Relaxed structures: amorphous Co59B24Ta17

A learned potential made each cell by melting and quenching, and DFT then relaxed it at 0 K.

A cell of the glass, with its volume free (24 B, 59 Co and 17 Ta atoms), relaxed in r2SCAN:
100
Lattice="10.187 0 0 0 10.187 0 0 0 10.187" pbc="T T T"
B 6.31 2.692 0
Ta 4.158 4.067 0.1
Co 8.54 2.717 0.17
Co 0.548 6.823 0.199
Ta 4.713 0.911 0.298
B 7.23 1.013 0.251
Co 2.417 10.176 0.296
Co 10.034 9.071 0.54
Co 7.237 9.187 0.513
Ta 2.902 7.012 0.558
B 1.757 3.502 0.866
Co 5.436 6.175 0.918
Co 4.707 8.665 1.065
Co 0.098 4.807 1.418
Ta 7.381 4.559 1.522
Ta 8.615 7.117 1.494
B 0.709 0.323 1.667
Co 8.746 0.647 1.688
Co 2.822 2.075 1.737
Co 0.301 2.398 1.749
Co 6.665 2.162 1.834
Co 2.739 4.9 1.946
Co 2.046 8.907 2.171
B 8.478 2.498 2.348
Co 6.171 10.18 2.435
B 4.734 1.519 2.519
Co 4.887 3.533 2.533
Co 6.275 7.819 2.543
B 7.969 9.142 2.574
B 9.377 3.799 3.003
Ta 1.172 6.719 2.984
Co 3.763 7.067 3.015
Co 9.996 9.119 3.109
Co 5.509 5.618 3.272
B 7.354 6.276 3.295
Co 1.437 0.884 3.446
Ta 3.937 9.706 3.507
Co 1.106 3.987 3.586
Co 9.149 5.602 3.683
Co 9.677 1.976 3.939
Co 7.413 3.646 3.871
Co 3.383 2.085 4.006
Co 8.032 0.266 4.115
Co 3.435 4.463 4.102
Co 8.159 7.887 4.284
B 1.533 9.081 4.259
B 6.335 9.476 4.38
Ta 5.959 1.685 4.463
B 5.54 4.104 4.631
Co 5.5 7.735 4.752
B 0.374 5.296 5.108
Co 0.397 7.434 5.134
Co 6.968 5.767 5.173
Co 3.061 7.965 5.326
B 8.234 2.055 5.367
Co 9.34 3.765 5.399
Co 2.201 5.685 5.467
Co 2.362 0.206 5.626
Ta 9.929 0.126 5.736
B 3.909 1.38 5.802
Ta 1.715 2.874 5.826
Co 4.971 9.869 5.934
Co 4.439 3.212 6.122
Ta 4.626 5.812 6.054
B 1.451 8.764 6.352
Co 7.339 0.766 6.511
Ta 6.811 3.599 6.61
Ta 8.846 6.079 6.63
Ta 7.266 8.512 6.581
B 5.451 1.459 6.896
B 3.102 9.101 7.07
Co 0.643 4.852 7.224
Co 4.821 7.931 7.196
Co 9.822 8.312 7.189
Co 1.121 1.284 7.645
Ta 9.299 2.689 7.699
Co 3.006 4.295 7.68
Ta 2.184 6.935 7.689
Co 3.568 0.762 7.805
Co 6.583 6.125 7.773
B 5.026 4.492 7.928
B 1.307 3.267 8.201
Co 5.905 10.014 8.359
Co 4.908 2.602 8.496
B 0.036 6.437 8.477
Co 1.523 9.459 8.491
Co 7.117 1.87 8.581
Ta 8.75 10.098 8.743
Co 4.271 6.176 8.827
Co 8.445 7.482 9.026
B 0.213 8.13 8.998
Co 3.8 8.802 9.082
Co 6.672 4.304 9.175
Co 6 7.814 9.339
Co 2.581 2.327 9.412
Co 9.144 5.003 9.354
Co 1.663 4.869 9.562
Co 0.39 1.182 9.925
B 0.317 3.267 9.9
B 7.301 6.104 9.889

A cell of the glass, with its volume free (24 B, 59 Co and 17 Ta atoms), relaxed in r2SCAN:
100
Lattice="10.1904 0 0 0 10.1904 0 0 0 10.1904" pbc="T T T"
Co 0.466 6.702 0.158
Co 7.009 0.923 0.287
B 1.424 8.451 0.399
Co 8.527 4.456 0.498
Co 6.563 3.331 0.582
Ta 8.176 7.07 0.578
Ta 5.031 7.394 0.716
Ta 0.835 0.488 0.834
Ta 4.263 4.526 0.83
B 6.748 8.983 0.758
B 2.421 2.761 0.928
Co 1.552 4.624 1.018
Co 4.592 1.841 1.325
Co 3.129 9.685 1.325
Co 8.865 2 1.423
Co 8.594 9.653 1.447
Co 2.602 7.038 1.538
B 10.037 3.769 1.585
B 9.766 5.559 1.734
B 2.618 1.389 2.021
B 6.719 1.933 2.033
Co 6.639 5.495 1.998
Co 5.663 10.008 2.075
Ta 0.259 7.907 2.341
Co 0.841 2.357 2.61
B 9.726 0.51 2.786
Co 3.115 3.305 2.868
Co 5.588 3.502 2.941
Ta 8.331 3.684 3.115
Ta 6.975 8.084 3.121
Co 4.292 5.905 3.206
Co 7.695 0.742 3.31
Ta 1.201 5.076 3.335
Ta 3.991 8.477 3.252
Co 3.8 0.736 3.445
B 5.776 1.537 3.463
Co 8.83 6.243 3.504
Co 1.489 9.889 3.57
Co 9.098 9.047 3.886
Co 2.015 7.292 4.065
B 4.138 4.237 4.289
Co 2.135 1.719 4.582
Ta 6.434 5.25 4.598
Co 9.845 1.072 4.695
Co 5.59 10.143 4.722
Co 10.115 3.365 4.886
Co 7.116 2.347 5.022
Co 4.617 2.484 4.973
B 3.709 7.039 5.083
Co 5.586 7.604 5.237
Co 2.3 3.912 5.296
B 2.401 5.95 5.448
Co 8.165 7.216 5.474
Co 0.411 5.774 5.571
Co 3.245 8.981 5.594
Ta 0.394 8.306 5.696
B 3.888 0.684 5.758
Ta 7.795 9.821 5.781
Co 4.331 5.374 5.937
Co 8.412 4.621 5.995
B 1.009 2.224 6.158
Co 1.359 0.271 6.346
Co 5.998 3.681 6.797
Co 9.239 1.735 6.905
B 9.326 6.528 6.947
Co 5.475 1.287 6.983
B 7.34 2.062 7.025
Co 5.574 9.148 6.995
Ta 3.229 2.59 7.156
B 2.186 8.665 7.304
Ta 0.327 3.981 7.396
Co 2.392 5.245 7.36
Ta 6.849 6.201 7.409
B 9.659 10.053 7.418
Ta 4.075 7.319 7.612
Co 3.366 0.036 7.673
Co 0.97 6.948 7.918
Co 7.41 0.152 8.076
Co 8.904 8.225 8.078
Co 1.093 1.56 8.27
Co 8.02 3.583 8.294
Co 4.468 4.835 8.342
Co 0.934 9.349 8.642
B 6.674 2.012 8.72
Co 9.132 5.647 8.721
B 6.15 3.946 8.794
Co 6.505 8.099 8.936
Co 4.774 2.556 9.186
Co 2.459 3.624 9.233
B 1.1 5.179 9.219
Co 9.275 0.627 9.351
Co 2.998 8.494 9.464
Ta 5.034 10.104 9.488
Co 2.845 6.097 9.609
B 8.286 2.338 9.746
B 8.009 9.24 9.711
Co 2.876 1.261 9.753
Co 0.094 3.066 9.828
Co 6.47 5.596 9.8
B 9.826 8.707 10.171

A cell of the glass, with its volume free (24 B, 59 Co and 17 Ta atoms), relaxed in r2SCAN:
100
Lattice="10.1969 0 0 0 10.1969 0 0 0 10.1969" pbc="T T T"
B 5.074 1.038 0.017
B 7.191 6.107 0.225
Co 0.648 9.686 0.217
Co 9.353 1.434 0.269
Co 5.22 9.148 0.516
Ta 2.866 0.52 0.641
Co 6.146 2.644 0.617
Co 7.482 8.167 0.56
Co 1.404 2.835 0.651
Ta 5.252 4.782 0.934
Co 9.769 7.798 0.87
Co 0.514 5.444 1.341
Ta 8.402 3.823 1.37
Co 2.707 4.577 1.439
Co 3.471 6.779 1.391
Co 7.548 1.335 1.886
Co 8.347 6.302 1.908
Co 1.723 8.378 1.896
B 6.869 9.628 1.909
Co 5.077 0.947 2.015
Co 5.733 7.137 1.979
B 3.809 8.776 1.962
Co 1.041 0.84 2.249
Co 9.172 9.677 2.211
B 9.414 1.618 2.31
Ta 3.343 2.596 2.659
Co 0.644 3.091 2.834
Co 1.943 6.035 3.133
Co 10.067 7.436 3.131
Co 4.297 5.257 3.226
Ta 6.138 2.99 3.323
Co 6.828 5.407 3.262
Co 7.548 8.115 3.341
Co 5.326 9.113 3.27
Co 3.009 10.054 3.372
Co 9.629 4.95 3.511
B 3.815 7.415 3.509
B 0.874 9.461 3.537
Co 8.552 2.789 3.642
Co 7.401 0.471 3.978
B 8.482 6.473 4.151
Co 9.872 0.9 4.265
Co 1.955 7.933 4.331
Co 4.918 0.98 4.45
Co 1.937 1.837 4.532
Co 1.67 4.289 4.548
Co 5.592 6.938 4.661
B 5.448 4.794 4.841
Co 3.841 3.45 4.907
Ta 9.283 8.833 5.103
Co 7.822 4.502 5.226
B 7.59 2.259 5.346
Co 6.529 9.124 5.421
Co 1.602 9.921 5.503
Ta 0.242 6.229 5.587
Ta 4.006 8.873 5.647
Ta 3.429 5.969 5.743
Ta 9.954 3.045 5.791
Co 5.845 3.008 5.924
Co 7.764 6.954 5.949
B 6.263 1.028 5.983
B 2.246 3.113 6.221
B 0.015 0.539 6.265
B 1.851 7.955 6.288
Co 8.231 0.552 6.429
Ta 3.779 1.407 6.544
B 1.43 1.509 6.583
Co 1.367 4.607 7.119
Ta 6.243 5.141 7.078
B 7.528 8.586 7.095
Co 5.599 7.549 7.181
Co 7.965 2.942 7.343
Co 8.911 5.179 7.346
Co 3.853 3.964 7.433
B 1.613 6.703 7.438
Co 6.225 10.091 7.694
Co 3.289 7.692 7.859
Co 9.905 1.402 7.975
B 4.325 5.973 7.957
Ta 1.653 9.801 8.022
Co 2.055 2.426 8.335
B 0.341 5.889 8.266
B 7.895 1.168 8.376
Ta 5.77 2.346 8.382
Co 7.643 6.941 8.463
Co 3.993 0.192 8.669
B 4.873 8.708 8.68
Ta 8.925 9.281 8.819
Ta 10 3.653 9.036
B 6.591 8.575 8.973
Co 0.956 7.533 9.236
Co 7.255 4.456 9.297
Ta 2.55 5.263 9.265
Co 5.307 6.797 9.542
B 0.911 1.329 9.586
B 7.832 2.484 9.602
Co 9.218 5.943 9.785
Co 7.05 0.385 10.028
Co 3.783 2.846 9.965
Co 3.018 8.385 10.028

A cell of the glass, with its volume free (24 B, 59 Co and 17 Ta atoms), relaxed in r2SCAN:
100
Lattice="10.2034 0 0 0 10.2034 0 0 0 10.2034" pbc="T T T"
Co 6.92 0.167 0.066
Co 1.138 5.489 0.07
Co 6.997 6.46 0.11
Co 3.557 4.022 0.531
B 3.104 1.556 0.683
Ta 5.45 2.292 0.726
Co 1.584 3.104 0.722
B 4.96 7.447 0.673
Co 0.572 9.4 0.764
Ta 9.322 1.407 0.947
B 6.827 4.372 0.962
Co 2.943 6.795 1.059
Co 8.561 8.925 1.261
Ta 9.24 4.74 1.361
Co 5.124 5.547 1.352
Ta 2.933 9.251 1.686
B 8.311 6.988 1.882
Co 6.411 8.113 1.888
Co 5.174 0.106 2
Ta 0.639 7.15 2.022
Co 1.457 1.172 2.052
B 4.404 7.2 2.343
Co 7.664 2.968 2.381
Co 7.435 0.514 2.508
Co 0.29 3.133 2.64
Ta 2.562 4.791 2.741
Co 3.521 1.984 2.848
Co 7.083 5.538 2.759
Co 5.273 3.795 2.891
Co 0.028 9.558 2.933
B 5.74 1.753 3
B 0.376 5.018 3.368
B 6.332 9.357 3.549
Co 2.72 7.148 3.624
Co 9.201 6.465 3.695
Co 4.57 8.584 3.718
B 6.397 7.513 3.775
Co 2.298 0.017 3.904
Ta 9.414 1.372 3.883
Co 4.926 6.024 3.897
Co 8.174 8.683 3.853
B 4.883 2.545 4.406
Co 6.923 2.049 4.523
Ta 8.708 4.111 4.489
Co 0.901 8.231 4.494
Co 5.014 0.475 4.643
Co 1.054 3.181 4.917
Co 3.564 4.006 4.857
B 9.583 9.395 5.149
Co 6.06 4.291 5.243
Co 7.278 6.345 5.185
Ta 1.086 5.792 5.421
B 3.564 6.292 5.459
Ta 3.005 1.562 5.717
Co 8.284 0.502 5.85
B 5.318 6.145 5.793
Co 9.192 7.567 5.823
Ta 3.065 8.759 5.82
Co 0.664 0.5 5.944
Ta 6.461 8.672 5.924
B 9.678 2.269 6.013
B 6.469 0.922 6.427
Co 5.16 2.431 6.387
B 2.396 3.716 6.538
B 7.629 4.668 6.539
B 8.924 5.784 6.506
Co 7.645 2.742 6.597
Co 9.841 4.03 6.946
Co 0.759 8.518 6.983
B 8.963 9.25 7.019
Co 4.223 4.748 7.052
Co 4.638 7.432 7.07
Co 4.868 0.028 7.267
Co 2.442 6.644 7.277
Co 1.21 2.251 7.45
B 6.195 3.821 7.498
Co 6.345 5.943 7.559
Co 2.515 0.109 7.733
Co 0.081 6.425 7.943
B 0.641 0.072 8
Co 8.061 7.468 7.968
Co 7.235 9.81 7.957
Ta 8.934 1.477 8.202
Co 1.804 4.61 8.213
B 3.728 8.786 8.29
Co 6.167 1.81 8.488
Ta 3.533 2.509 8.56
Ta 8.3 4.809 8.787
Co 5.705 8.313 9.138
Co 9.416 9.364 9.067
Ta 4.021 6.045 9.179
Co 0.066 3.3 9.335
Ta 1.635 8.079 9.278
Co 5.717 4.258 9.353
Co 1.376 1.005 9.7
B 7.671 8.479 9.652
Co 4.203 0.196 9.75
B 3.815 8.338 9.944
Co 7.765 2.838 10.073
Co 9.346 7.058 10.115
